Relaxed point defects in MgSi3LiAlAs6 (P21)

Each is one defect in a periodic cell, named by the atoms that it adds and removes. Nearby atoms may have rearranged, and its site needn't be the most stable one. Unless it was free, the lattice is the bulk crystal's, which may come from another functional.

Li in place of one As atom (Al8As47Li9Mg8Si24, charge +1, atomic moments summing to 0.5 μB), loosely relaxed in r2SCAN:
96
Lattice="-11.4742 0 0.0005 -5.7371 10.8268 0.0003 -0.0082 0 -17.1908" pbc="T T T"
As -2.599 4.112 -17.186
As -11.723 1.136 -16.999
As -5.678 1.365 -16.979
Li -9.741 8.389 -16.187
Mg -10.031 5.332 -15.853
Mg -4.284 5.438 -15.818
Mg -12.886 8.15 -15.773
Si -4.126 0.14 -15.712
Si -12.904 2.71 -15.671
Si -7.164 2.695 -15.717
Si -15.838 10.805 -15.736
Mg -6.753 7.894 -15.432
As -8.641 1.336 -14.454
As -2.856 1.47 -14.282
As -5.859 4.076 -14.261
As -11.175 9.534 -14.334
As -11.547 4.043 -14.241
As -14.35 6.767 -14.111
As -8.689 6.763 -14.143
As -5.489 9.583 -14.099
Li -12.912 10.773 -12.968
Li -1.462 0.01 -12.862
Al -10.017 2.65 -12.833
Al -4.322 2.751 -12.771
Si -12.922 5.406 -12.839
Si -7.207 5.415 -12.845
Si -10.044 8.158 -12.779
Si -15.724 8.121 -12.748
As -11.489 6.745 -11.519
As -5.774 6.742 -11.516
As -5.764 1.286 -11.377
As -8.504 4.039 -11.431
As -2.736 4.075 -11.388
As -14.354 9.476 -11.385
As -8.663 9.496 -11.404
As -11.475 1.288 -11.344
Si -12.885 2.669 -9.995
Si -7.161 2.661 -10.009
Li -10.056 5.374 -10.042
Li -4.324 5.404 -10.036
Al -12.892 8.084 -9.952
Al -7.181 8.102 -9.977
Si -15.756 10.796 -10.016
Si -10.047 10.81 -10.019
As -8.589 1.288 -8.685
As -2.858 1.293 -8.698
As -11.563 4.056 -8.6
As -5.817 4.052 -8.634
As -11.369 9.474 -8.578
As -5.625 9.468 -8.598
As -14.344 6.674 -8.511
As -8.616 6.684 -8.534
Al -10.036 2.673 -7.204
Al -4.29 2.683 -7.212
Si -12.926 5.342 -7.158
Si -7.174 5.364 -7.206
Si -10.039 8.06 -7.205
Si -4.304 8.058 -7.212
Li -7.165 10.785 -7.187
Li -12.94 10.748 -7.149
As -11.471 6.692 -5.868
As -5.698 6.671 -5.896
As -8.517 4.035 -5.803
As -8.697 9.424 -5.815
As -11.462 1.3 -5.697
As -5.714 1.291 -5.746
As -2.803 4.013 -5.733
As -14.501 9.417 -5.748
Si -7.158 2.657 -4.431
Li -10.095 5.296 -4.399
Al -7.147 8.043 -4.426
Al -12.921 8.062 -4.39
Si -10.019 10.796 -4.423
Si -1.424 2.628 -4.339
Li -4.293 5.388 -4.321
Si -15.815 10.783 -4.345
As -8.579 1.289 -3.12
As -2.834 1.191 -3.048
As -11.615 4.04 -2.968
As -5.877 4.026 -3.029
As -8.572 6.619 -2.979
As -11.331 9.43 -3.01
As -5.743 9.467 -2.886
As -14.314 6.733 -2.814
Si -9.812 8.159 -1.677
Si -7.17 5.319 -1.595
Si -15.774 8.121 -1.555
Mg -10.158 2.531 -1.456
Mg -4.252 2.738 -1.512
Si -12.826 5.416 -1.523
Mg -12.859 10.822 -1.441
Mg -7.797 10.348 -1.093
As -11.331 6.85 -0.321
As -5.783 6.76 -0.315
As -8.401 3.965 -0.07
As -14.573 9.476 -0.04

Li in place of one As atom (Al8As47Li9Mg8Si24, charge +3, atomic moments summing to 0.4 μB), loosely relaxed in r2SCAN:
96
Lattice="-11.4742 0 0.0005 -5.7371 10.8268 0.0003 -0.0082 0 -17.1908" pbc="T T T"
As -8.348 4.056 -17.182
As -2.633 4.073 -17.166
As -14.488 9.456 -17.152
As -8.834 9.444 -17.145
As -11.419 1.343 -16.977
As -5.728 1.346 -16.943
Mg -4.219 5.509 -15.758
Mg -12.697 8.067 -15.803
Si -12.851 2.704 -15.731
Si -7.15 2.695 -15.698
Mg -9.954 5.392 -15.747
Mg -7.1 8.14 -15.697
Si -15.757 10.814 -15.69
Si -10.086 10.795 -15.675
As -2.765 1.256 -14.448
As -8.56 1.332 -14.33
As -11.567 4.043 -14.227
As -5.822 4.053 -14.22
As -5.493 9.502 -14.161
As -8.594 6.749 -14.054
As -11.32 9.591 -14.065
As -14.291 6.822 -14.031
Li -13.91 9.642 -13.879
Al -3.921 2.935 -13.184
Li -7.152 10.748 -12.854
Al -10.105 2.598 -12.843
Si -12.875 5.418 -12.784
Si -7.124 5.455 -12.775
Si -15.764 8.114 -12.691
Si -10.032 8.091 -12.739
Li -6.711 0.468 -12.28
As -8.408 3.889 -11.522
As -2.736 4.055 -11.379
As -11.435 6.683 -11.419
As -5.724 6.736 -11.388
As -8.633 9.43 -11.408
As -11.504 1.255 -11.321
As -14.341 9.508 -11.323
Si -10.072 10.691 -10.061
Si -1.419 2.635 -9.975
Li -9.97 5.247 -10.006
Li -4.308 5.32 -9.989
Si -15.809 10.785 -9.972
Al -12.891 8.043 -9.912
Al -7.184 8.102 -9.903
Si -7.549 2.929 -9.658
As -3.012 1.327 -8.783
As -8.686 1.263 -8.562
As -11.588 4.041 -8.587
As -5.871 4.084 -8.565
As -11.394 9.447 -8.556
As -14.382 6.67 -8.497
As -8.631 6.681 -8.495
As -5.655 9.476 -8.535
Li -1.512 0.012 -7.216
Al -4.337 2.667 -7.155
Si -12.94 5.365 -7.161
Si -10.04 8.054 -7.16
Si -4.309 8.063 -7.162
Al -10.107 2.724 -7.079
Si -7.206 5.423 -7.106
Li -12.894 10.758 -7.133
As -2.815 4.034 -5.772
As -11.477 6.683 -5.846
As -5.703 6.695 -5.815
As -14.444 9.426 -5.77
As -8.694 9.436 -5.785
As -11.506 1.273 -5.69
As -5.734 1.286 -5.689
As -8.538 4.07 -5.728
Si -7.148 2.69 -4.382
Si -1.443 2.674 -4.386
Si -15.756 10.8 -4.379
Si -10.013 10.792 -4.375
Li -10.03 5.41 -4.277
Li -4.268 5.379 -4.287
Al -12.908 8.065 -4.349
Al -7.149 8.085 -4.347
As -8.584 1.326 -3.121
As -2.851 1.306 -3.095
As -11.652 4.069 -3.005
As -5.88 4.07 -2.985
As -11.34 9.435 -2.951
As -5.593 9.455 -2.931
As -14.307 6.739 -2.786
As -8.548 6.74 -2.809
Mg -10.02 2.746 -1.507
Mg -4.293 2.724 -1.47
Si -12.861 5.377 -1.513
Si -7.096 5.393 -1.507
Si -15.719 8.11 -1.487
Si -9.98 8.098 -1.521
Mg -7.169 0.02 -1.439
Mg -7.186 10.817 -1.4
As -11.357 6.679 -0.271
As -5.695 6.772 -0.224

Li in place of one As atom (Al8As47Li9Mg8Si24, charge -1, atomic moments summing to 0.4 μB), relaxed in r2SCAN:
96
Lattice="-11.4742 0 0.0005 -5.7371 10.8268 0.0003 -0.0082 0 -17.1908" pbc="T T T"
As -8.403 4.054 -17.18
As -2.668 4.068 -17.161
As -14.579 9.472 -17.185
As -11.511 1.331 -16.944
As -5.77 1.346 -16.937
Mg -4.308 5.446 -15.759
Mg -7.205 8.08 -15.763
Si -7.212 2.692 -15.661
Si -1.461 2.692 -15.665
Mg -10.043 5.422 -15.745
Mg -12.91 8.114 -15.709
Si -15.849 10.785 -15.667
Si -10.075 10.808 -15.678
As -8.657 1.318 -14.363
As -2.9 1.337 -14.356
As -11.609 4.047 -14.199
As -5.897 4.089 -14.23
As -11.322 9.497 -14.212
As -5.656 9.466 -14.234
As -14.406 6.759 -14.044
As -8.678 6.771 -14.04
Li -12.924 10.803 -12.863
Al -10.058 2.655 -12.792
Al -4.31 2.729 -12.834
Si -12.966 5.412 -12.773
Si -7.253 5.41 -12.778
Si -4.417 8.109 -12.786
Li -7.244 10.75 -12.795
Si -10.081 8.162 -12.741
As -14.522 9.497 -11.473
As -5.779 1.392 -11.419
As -2.776 4.049 -11.379
As -8.57 4.055 -11.381
As -11.556 6.796 -11.443
As -5.843 6.752 -11.44
As -11.509 1.288 -11.313
As -8.835 9.546 -11.258
Si -7.188 2.666 -10.025
Si -1.43 2.674 -9.971
Li -10.055 5.428 -9.988
Li -4.339 5.395 -10.028
Al -13.114 8.16 -9.996
Si -15.792 10.799 -9.987
Al -7.26 8.13 -9.908
Si -4.606 0.082 -9.846
Li -10.427 8.4 -9.569
As -8.47 1.153 -8.663
As -2.886 1.288 -8.726
As -11.531 4.036 -8.595
As -5.825 4.03 -8.618
As -5.637 9.456 -8.551
As -14.354 6.647 -8.48
As -8.642 6.718 -8.4
Li -12.136 10.185 -7.838
Al -9.963 2.607 -7.241
Al -4.267 2.648 -7.219
Si -7.157 5.344 -7.186
Si -4.301 8.04 -7.174
Li -7.236 10.766 -7.176
Si -12.874 5.348 -7.136
Si -10.184 8.111 -7.094
As -14.328 9.436 -5.899
As -5.705 1.157 -5.827
As -8.503 3.999 -5.796
As -2.783 4.022 -5.771
As -5.703 6.652 -5.834
As -11.432 1.262 -5.749
As -11.425 6.564 -5.727
As -8.679 9.366 -5.735
Si -7.119 2.588 -4.487
Si -15.687 10.756 -4.461
Si -12.871 2.651 -4.419
Al -12.905 8.017 -4.388
Al -7.154 8.03 -4.356
Si -9.984 10.763 -4.401
Li -9.988 5.242 -4.25
Li -4.276 5.34 -4.299
As -8.565 1.293 -3.154
As -2.849 1.321 -3.128
As -5.894 3.99 -3.028
As -11.358 9.425 -2.976
As -5.565 9.422 -3.009
As -11.64 3.991 -2.945
As -14.319 6.715 -2.806
As -8.581 6.701 -2.816
Mg -10.028 2.651 -1.461
Mg -4.304 2.696 -1.461
Si -7.134 5.325 -1.547
Si -12.869 5.356 -1.509
Si -15.743 8.091 -1.518
Si -10.019 8.088 -1.523
Mg -7.154 10.816 -1.477
Mg -12.911 10.813 -1.433
As -5.727 6.729 -0.281
As -11.461 6.746 -0.242
As -8.825 9.486 -0.034

Li in place of one As atom (Al8As47Li9Mg8Si24, charge -3, atomic moments summing to 0.3 μB), loosely relaxed in r2SCAN:
96
Lattice="-11.4742 0 0.0005 -5.7371 10.8268 0.0003 -0.0082 0 -17.1908" pbc="T T T"
As -2.632 4.11 -17.178
As -11.704 1.178 -17.025
As -5.663 1.211 -16.885
Mg -9.876 5.631 -15.924
Mg -7.386 8.13 -15.877
Mg -4.301 5.442 -15.759
Si -9.545 10.785 -15.822
Si -7.213 2.594 -15.733
Si -12.867 2.742 -15.672
Mg -12.858 8.157 -15.716
Si -15.888 10.761 -15.75
As -8.685 1.261 -14.412
As -11.044 9.519 -14.385
As -2.812 1.469 -14.297
As -5.875 4 -14.251
As -11.461 4.128 -14.303
As -5.626 9.376 -14.303
As -14.337 6.765 -14.077
As -8.574 6.737 -14.009
Li -12.816 10.717 -13.023
Al -10.018 2.668 -12.872
Li -7.133 10.781 -12.931
Al -4.285 2.717 -12.811
Si -12.868 5.411 -12.847
Si -7.161 5.367 -12.795
Si -10.023 8.117 -12.81
Si -4.325 8.12 -12.812
As -5.729 6.718 -11.467
As -11.494 6.765 -11.48
As -11.474 1.294 -11.364
As -5.748 1.278 -11.372
As -8.489 4.002 -11.406
As -2.718 4.08 -11.407
As -14.397 9.488 -11.443
As -8.664 9.494 -11.425
Si -7.165 2.636 -10.002
Si -1.419 2.664 -10.013
Li -10.051 5.365 -10.049
Li -4.276 5.387 -10.018
Al -12.928 8.12 -9.982
Al -7.177 8.113 -10.006
Si -15.755 10.809 -10.031
Si -10.028 10.807 -10.026
As -8.607 1.29 -8.655
As -2.868 1.312 -8.683
As -11.581 4.066 -8.604
As -5.846 4.08 -8.645
As -8.628 6.712 -8.551
As -11.365 9.479 -8.591
As -5.643 9.49 -8.61
As -14.356 6.712 -8.498
Al -10.051 2.698 -7.177
Al -4.305 2.733 -7.221
Si -12.922 5.384 -7.15
Si -7.191 5.406 -7.208
Si -10.046 8.072 -7.185
Si -4.345 8.08 -7.196
Li -12.939 10.743 -7.16
Li -7.211 10.759 -7.167
As -5.76 6.718 -5.856
As -5.724 1.325 -5.804
As -8.531 4.095 -5.789
As -11.494 6.738 -5.838
As -14.537 9.453 -5.782
As -11.517 1.318 -5.715
As -2.811 4.049 -5.748
As -8.742 9.43 -5.75
Si -7.152 2.673 -4.454
Si -15.866 10.793 -4.357
Si -10.131 10.805 -4.38
Si -1.474 2.638 -4.319
Li -10.074 5.397 -4.299
Li -4.332 5.384 -4.315
Al -7.217 8.045 -4.286
Al -12.946 8.183 -4.346
As -8.712 1.429 -3.183
As -2.832 1.139 -3.05
As -5.786 3.892 -3.007
As -11.668 4.077 -2.974
As -11.384 9.439 -3.014
As -14.341 6.754 -2.857
As -8.527 6.57 -2.774
As -5.761 9.515 -2.843
Mg -7.212 0.149 -1.598
Si -7.033 5.249 -1.58
Si -12.857 5.478 -1.507
Si -15.765 8.121 -1.549
Mg -4.24 2.585 -1.404
Mg -10.173 2.658 -1.404
Mg -7.882 10.304 -0.967
Si -9.039 7.681 -0.751
Li -10.858 9.452 -0.546
As -5.7 6.732 -0.277
As -11.423 6.908 -0.297
As -14.525 9.519 -0.067
As -8.36 3.998 -0.031

Li in place of one Al atom (Al7As48Li9Mg8Si24, charge -2), relaxed in r2SCAN:
96
Lattice="-11.4742 0 0.0005 -5.7371 10.8268 0.0003 -0.0082 0 -17.1908" pbc="T T T"
As -8.371 4.052 -17.164
As -11.515 1.339 -16.95
As -5.715 1.324 -16.993
Si -10.032 0 -15.69
Si -7.173 2.622 -15.684
Si -1.472 2.727 -15.68
Mg -10.062 5.346 -15.695
Mg -4.3 5.417 -15.75
Mg -12.907 8.109 -15.716
Mg -7.15 8.095 -15.687
Si -10.076 10.777 -15.683
As -8.627 1.343 -14.424
As -2.892 1.309 -14.397
As -11.643 3.987 -14.212
As -5.846 4.01 -14.228
As -11.307 9.461 -14.196
As -5.559 9.508 -14.225
As -14.393 6.755 -14.06
As -8.615 6.695 -14.046
Li -12.938 10.824 -12.909
Li -7.157 10.815 -12.863
Li -10.05 2.629 -12.802
Al -4.3 2.628 -12.814
Si -12.963 5.35 -12.843
Si -15.793 8.143 -12.776
Si -10.051 8.071 -12.772
Si -7.185 5.342 -12.743
As -11.523 6.683 -11.491
As -5.739 6.735 -11.486
As -8.458 3.968 -11.398
As -2.779 3.99 -11.39
As -14.427 9.509 -11.397
As -8.671 9.46 -11.415
As -11.518 1.275 -11.29
As -5.756 1.26 -11.321
Li -10.03 5.304 -10.069
Si -1.439 2.582 -9.987
Si -7.146 2.687 -9.994
Li -4.309 5.358 -10.028
Al -12.936 8.088 -10.012
Al -7.169 8.089 -9.988
Si -15.822 10.818 -9.997
Si -10.035 10.777 -10.007
As -8.58 1.279 -8.676
As -2.896 1.268 -8.638
As -11.592 4.031 -8.622
As -5.805 4.042 -8.577
As -11.384 9.44 -8.595
As -5.627 9.439 -8.56
As -14.352 6.68 -8.513
As -8.623 6.667 -8.538
Al -10.025 2.678 -7.245
Al -4.302 2.673 -7.183
Si -12.912 5.354 -7.193
Si -7.18 5.36 -7.192
Si -10.051 8.041 -7.216
Si -4.315 8.038 -7.189
Li -12.911 10.759 -7.181
Li -7.174 10.756 -7.176
As -11.458 6.67 -5.861
As -8.549 4.049 -5.791
As -2.79 4.044 -5.771
As -5.732 6.665 -5.844
As -14.442 9.409 -5.79
As -8.717 9.407 -5.801
As -11.445 1.294 -5.739
As -5.729 1.286 -5.711
Si -12.879 2.673 -4.421
Si -7.179 2.675 -4.417
Al -12.909 8.047 -4.381
Al -7.186 8.05 -4.381
Si -15.758 10.786 -4.402
Si -10.021 10.778 -4.399
Li -4.308 5.347 -4.312
Li -10.041 5.361 -4.313
As -8.605 1.319 -3.12
As -2.835 1.299 -3.14
As -11.636 4.044 -2.984
As -5.925 4.046 -2.998
As -11.356 9.425 -2.967
As -5.629 9.432 -2.981
As -14.32 6.709 -2.836
As -8.59 6.718 -2.823
Mg -4.308 2.693 -1.508
Si -12.88 5.367 -1.512
Si -7.15 5.365 -1.508
Si -15.75 8.085 -1.535
Si -10.017 8.078 -1.506
Mg -10.054 2.706 -1.429
Mg -12.921 10.823 -1.432
Mg -7.179 10.82 -1.418
As -5.721 6.747 -0.262
As -11.444 6.721 -0.236
As -2.684 4.055 -0.029
As -8.813 9.44 -0.006
As -14.57 9.455 -0.038

Li in place of one Al atom (Al7As48Li9Mg8Si24, charge -1, atomic moments summing to 0.5 μB), relaxed in r2SCAN:
96
Lattice="-11.4742 0 0.0005 -5.7371 10.8268 0.0003 -0.0082 0 -17.1908" pbc="T T T"
As -8.379 4.067 -17.172
As -5.72 1.323 -17
As -11.518 1.351 -16.954
Mg -4.293 5.427 -15.755
Si -10.043 0.019 -15.689
Si -7.159 2.657 -15.709
Si -1.486 2.73 -15.692
Mg -10.064 5.358 -15.702
Mg -12.909 8.101 -15.72
Mg -7.155 8.11 -15.69
Si -10.08 10.78 -15.69
As -2.897 1.309 -14.403
As -8.584 1.35 -14.432
As -11.649 3.988 -14.229
As -5.834 4.013 -14.23
As -11.313 9.462 -14.204
As -5.551 9.514 -14.214
As -14.386 6.75 -14.056
As -8.619 6.707 -14.049
Li -1.422 0.009 -12.87
Li -12.941 10.813 -12.893
Li -10.064 2.63 -12.824
Al -4.295 2.628 -12.814
Si -12.957 5.346 -12.836
Si -7.174 5.357 -12.765
Si -15.79 8.135 -12.773
Si -10.052 8.085 -12.771
As -11.516 6.685 -11.491
As -5.742 6.735 -11.477
As -8.436 3.957 -11.396
As -2.779 3.988 -11.388
As -14.421 9.491 -11.392
As -8.665 9.475 -11.407
As -11.485 1.288 -11.263
As -5.752 1.253 -11.33
Li -10.049 5.292 -10.073
Si -1.467 2.58 -9.969
Si -7.125 2.666 -9.973
Li -4.308 5.357 -10.03
Al -12.931 8.078 -10.002
Al -7.17 8.092 -9.982
Si -15.801 10.791 -9.974
Si -10.046 10.769 -9.996
As -8.581 1.281 -8.663
As -2.905 1.252 -8.628
As -11.592 4.019 -8.624
As -5.798 4.047 -8.576
As -11.388 9.431 -8.588
As -14.356 6.675 -8.518
As -8.616 6.654 -8.55
As -5.635 9.435 -8.55
Al -10.03 2.677 -7.229
Al -4.305 2.67 -7.174
Si -12.921 5.35 -7.195
Si -7.179 5.357 -7.189
Si -10.055 8.026 -7.221
Si -4.309 8.035 -7.185
Li -12.912 10.753 -7.177
Li -7.178 10.751 -7.166
As -11.458 6.656 -5.867
As -2.791 4.044 -5.768
As -8.547 4.05 -5.788
As -5.731 6.666 -5.847
As -14.443 9.409 -5.789
As -8.72 9.393 -5.808
As -11.45 1.29 -5.74
As -5.735 1.284 -5.713
Si -12.881 2.669 -4.419
Si -7.179 2.675 -4.415
Al -12.911 8.041 -4.384
Al -7.188 8.046 -4.379
Si -15.758 10.79 -4.402
Si -10.022 10.773 -4.408
Li -10.043 5.359 -4.309
Li -4.305 5.356 -4.307
As -8.606 1.321 -3.119
As -2.835 1.289 -3.146
As -11.643 4.047 -2.986
As -5.924 4.051 -3.001
As -11.357 9.42 -2.977
As -5.627 9.432 -2.985
As -14.323 6.72 -2.828
As -8.593 6.717 -2.821
Mg -4.31 2.689 -1.523
Si -12.884 5.371 -1.515
Si -7.145 5.374 -1.511
Si -15.758 8.096 -1.525
Si -10.021 8.079 -1.51
Mg -10.055 2.713 -1.439
Mg -12.921 10.821 -1.442
Mg -7.177 10.818 -1.422
As -5.723 6.754 -0.254
As -11.447 6.723 -0.236
As -2.694 4.056 -0.038
As -8.816 9.443 -0.009
As -14.564 9.464 -0.025

Li in place of one Si atom (Al8As48Li9Mg8Si23, charge -3), relaxed in r2SCAN:
96
Lattice="-11.4742 0 0.0005 -5.7371 10.8268 0.0003 -0.0082 0 -17.1908" pbc="T T T"
As -2.692 4.07 -17.159
As -14.631 9.522 -17.187
As -11.53 1.323 -16.942
As -5.689 1.278 -16.915
Mg -9.976 5.337 -15.862
Si -10.006 10.764 -15.776
Si -1.47 2.685 -15.67
Mg -4.357 5.372 -15.668
Mg -7.165 7.852 -15.742
Mg -12.9 8.218 -15.72
Li -7.209 2.657 -15.643
Si -15.908 10.775 -15.577
As -8.74 1.266 -14.372
As -2.876 1.301 -14.376
As -11.576 4.03 -14.235
As -5.678 9.318 -14.233
As -11.228 9.491 -14.213
As -5.87 4.015 -14.136
As -14.355 6.778 -14.078
As -8.651 6.609 -14.012
Al -4.311 2.696 -12.856
Li -12.95 10.794 -12.946
Li -7.157 10.769 -12.892
Al -10.028 2.563 -12.85
Si -12.923 5.395 -12.831
Si -10.033 8.071 -12.795
Si -4.35 8.082 -12.761
Si -7.129 5.336 -12.741
As -11.499 6.712 -11.469
As -5.759 1.266 -11.359
As -8.517 3.978 -11.379
As -2.738 4.004 -11.417
As -5.774 6.735 -11.396
As -14.425 9.468 -11.413
As -8.675 9.465 -11.406
As -11.505 1.268 -11.312
Si -7.172 2.627 -9.999
Si -1.433 2.643 -9.996
Li -10.041 5.349 -10.025
Li -4.295 5.329 -10.034
Al -12.94 8.081 -10.005
Al -7.177 8.134 -9.958
Si -15.772 10.788 -10.004
Si -10.056 10.784 -10.03
As -8.594 1.259 -8.657
As -2.886 1.283 -8.681
As -11.575 4.037 -8.606
As -5.844 4.041 -8.612
As -11.388 9.447 -8.598
As -14.36 6.676 -8.518
As -8.618 6.699 -8.519
As -5.63 9.488 -8.547
Al -10.031 2.675 -7.211
Al -4.313 2.678 -7.211
Si -12.921 5.36 -7.184
Si -7.186 5.369 -7.187
Si -10.062 8.057 -7.201
Si -4.31 8.056 -7.192
Li -12.914 10.737 -7.172
Li -7.175 10.817 -7.172
As -11.464 6.671 -5.851
As -5.734 6.693 -5.855
As -8.543 4.047 -5.787
As -2.804 4.043 -5.783
As -14.444 9.409 -5.777
As -8.726 9.459 -5.828
As -11.448 1.308 -5.703
As -5.734 1.285 -5.742
Si -7.158 2.675 -4.417
Si -1.431 2.684 -4.389
Al -12.904 8.053 -4.353
Al -7.19 8.11 -4.4
Si -15.743 10.797 -4.375
Si -10.037 10.8 -4.396
Li -10.055 5.34 -4.298
Li -4.293 5.382 -4.317
As -8.581 1.321 -3.108
As -2.879 1.332 -3.119
As -11.67 4.051 -2.956
As -5.902 4.058 -3.039
As -11.369 9.448 -2.967
As -5.629 9.451 -2.972
As -8.589 6.765 -2.903
As -14.33 6.743 -2.815
Si -7.224 5.349 -1.585
Si -12.907 5.391 -1.477
Si -15.764 8.105 -1.489
Si -10 8.087 -1.535
Mg -7.133 0.047 -1.352
Mg -10.035 2.745 -1.409
Mg -4.393 2.659 -1.408
Mg -7.211 10.824 -1.414
As -5.695 6.645 -0.33
As -11.475 6.786 -0.238
As -8.327 4.058 -0.091
As -8.724 9.33 0.001

Li in place of one Si atom (Al8As48Li9Mg8Si23, charge -2, atomic moments summing to 0.5 μB), relaxed in r2SCAN:
96
Lattice="-11.4742 0 0.0005 -5.7371 10.8268 0.0003 -0.0082 0 -17.1908" pbc="T T T"
As -2.685 4.074 -17.163
As -11.525 1.342 -16.937
As -5.663 1.293 -16.946
Mg -9.974 5.348 -15.839
Si -10.005 10.774 -15.763
Si -1.475 2.691 -15.664
Mg -4.362 5.362 -15.684
Mg -7.178 7.881 -15.747
Mg -12.896 8.177 -15.728
Li -7.212 2.618 -15.636
Si -15.927 10.743 -15.614
As -2.874 1.303 -14.37
As -8.799 1.244 -14.338
As -11.572 4.028 -14.233
As -5.678 9.323 -14.219
As -11.238 9.481 -14.23
As -5.864 4.002 -14.127
As -14.36 6.756 -14.073
As -8.641 6.621 -14.011
Li -12.902 10.807 -12.947
Li -7.163 10.767 -12.887
Al -10.073 2.585 -12.797
Al -4.297 2.694 -12.834
Si -12.92 5.386 -12.817
Si -10.034 8.079 -12.794
Si -4.349 8.074 -12.76
Si -7.139 5.33 -12.736
As -11.502 6.722 -11.476
As -8.52 3.978 -11.369
As -2.739 4.008 -11.402
As -5.775 6.728 -11.397
As -14.428 9.489 -11.434
As -8.674 9.465 -11.406
As -11.527 1.256 -11.293
As -5.75 1.272 -11.346
Si -7.171 2.627 -9.99
Si -1.436 2.65 -9.977
Li -4.298 5.332 -10.026
Li -10.047 5.357 -10.025
Al -12.934 8.101 -10.008
Al -7.182 8.127 -9.957
Si -15.774 10.79 -9.998
Si -10.049 10.781 -10.022
As -8.594 1.258 -8.656
As -2.886 1.282 -8.674
As -11.571 4.044 -8.603
As -5.847 4.043 -8.61
As -11.387 9.453 -8.593
As -5.631 9.479 -8.553
As -14.357 6.688 -8.528
As -8.621 6.697 -8.519
Al -10.029 2.678 -7.208
Al -4.316 2.68 -7.21
Si -12.921 5.371 -7.188
Si -7.186 5.373 -7.186
Si -10.06 8.058 -7.201
Si -4.309 8.054 -7.193
Li -12.916 10.738 -7.168
Li -7.178 10.807 -7.172
As -11.464 6.678 -5.852
As -5.729 6.69 -5.854
As -8.54 4.049 -5.787
As -2.808 4.051 -5.789
As -14.445 9.409 -5.778
As -8.724 9.451 -5.82
As -11.449 1.305 -5.715
As -5.733 1.283 -5.741
Si -7.158 2.674 -4.422
Si -1.432 2.685 -4.409
Al -12.905 8.057 -4.353
Al -7.19 8.094 -4.396
Si -15.745 10.799 -4.383
Si -10.033 10.8 -4.396
Li -10.053 5.345 -4.308
Li -4.288 5.386 -4.314
As -8.579 1.317 -3.114
As -2.863 1.329 -3.131
As -11.673 4.057 -2.978
As -5.9 4.053 -3.039
As -5.627 9.449 -2.979
As -11.367 9.451 -2.962
As -8.593 6.75 -2.889
As -14.326 6.744 -2.808
Si -7.208 5.342 -1.578
Si -12.897 5.386 -1.487
Si -9.995 8.093 -1.536
Si -4.295 8.103 -1.497
Mg -1.461 0.003 -1.426
Mg -7.143 0.053 -1.361
Mg -10.052 2.74 -1.449
Mg -4.358 2.671 -1.441
As -5.7 6.654 -0.316
As -11.458 6.772 -0.247
As -8.355 4.046 -0.098
As -8.728 9.357 -0.008
As -14.606 9.504 0.001

Mg in place of one As atom (Al8As47Li8Mg9Si24, charge +1), loosely relaxed in r2SCAN:
96
Lattice="-11.4742 0 0.0005 -5.7371 10.8268 0.0003 -0.0082 0 -17.1908" pbc="T T T"
As -2.638 4.028 -17.182
As -11.477 1.312 -16.968
As -5.737 1.326 -16.954
Mg -9.999 5.404 -15.764
Mg -4.28 5.405 -15.786
Mg -7.168 8.081 -15.766
Si -7.179 2.676 -15.688
Si -1.433 2.659 -15.688
Mg -12.877 8.082 -15.748
Si -15.813 10.77 -15.697
Si -10.05 10.775 -15.702
As -8.629 1.304 -14.402
As -2.864 1.294 -14.386
As -5.864 4.06 -14.254
As -11.574 4.015 -14.236
As -11.303 9.462 -14.242
As -5.616 9.472 -14.242
As -14.374 6.727 -14.085
As -8.637 6.755 -14.06
Al -4.283 2.685 -12.887
Li -12.889 10.799 -12.931
Al -10.024 2.634 -12.835
Si -12.946 5.358 -12.826
Si -7.209 5.392 -12.805
Si -10.055 8.137 -12.778
Si -4.385 8.073 -12.84
Li -7.251 10.703 -12.803
As -5.763 1.361 -11.462
As -11.477 6.693 -11.505
As -5.807 6.743 -11.457
As -14.476 9.494 -11.522
As -11.48 1.253 -11.361
As -8.54 4.039 -11.415
As -2.772 4.013 -11.421
As -8.853 9.503 -11.277
Al -13.195 7.881 -10.271
Si -7.13 2.68 -10.087
Si -1.451 2.605 -10.035
Li -10.022 5.392 -10.011
Li -4.269 5.415 -10.04
Al -7.285 8.108 -9.96
Si -15.785 10.756 -10.029
Si -4.597 0.01 -9.93
As -2.904 1.236 -8.751
As -8.471 1.169 -8.746
As -11.562 4.012 -8.682
As -5.821 4.064 -8.65
As -5.639 9.446 -8.593
As -14.247 6.703 -8.458
As -8.689 6.729 -8.466
Mg -11.942 10.109 -7.834
Al -10.028 2.65 -7.317
Al -4.23 2.684 -7.294
Si -7.185 5.38 -7.227
Si -4.314 8.043 -7.227
Li -7.226 10.753 -7.195
Si -12.819 5.303 -7.14
Si -10.197 8.083 -7.107
Li -8.087 0.97 -6.263
As -5.671 6.626 -5.873
As -14.315 9.33 -5.859
As -11.391 1.223 -5.781
As -5.592 1.2 -5.815
As -8.475 3.953 -5.841
As -2.751 3.993 -5.804
As -8.653 9.328 -5.772
As -11.363 6.495 -5.735
Si -12.838 2.619 -4.443
Si -7.063 2.635 -4.444
Al -12.838 7.919 -4.353
Al -7.123 7.999 -4.38
Si -15.684 10.718 -4.432
Si -9.926 10.703 -4.403
Li -4.229 5.328 -4.344
Li -9.928 5.169 -4.243
As -8.516 1.27 -3.172
As -2.814 1.291 -3.153
As -11.621 3.963 -2.974
As -5.836 4.02 -3.023
As -11.326 9.391 -2.994
As -5.553 9.387 -3.006
As -14.301 6.667 -2.806
As -8.547 6.676 -2.84
Mg -10.006 2.64 -1.476
Mg -4.268 2.657 -1.472
Si -12.841 5.315 -1.517
Si -7.106 5.333 -1.539
Si -15.709 8.064 -1.519
Si -9.984 8.054 -1.537
Mg -7.133 10.803 -1.475
Mg -12.864 10.785 -1.437
As -11.426 6.709 -0.268
As -5.695 6.721 -0.278
As -8.798 9.458 -0.055
As -8.362 4.031 -0.018
As -14.536 9.453 -0.019
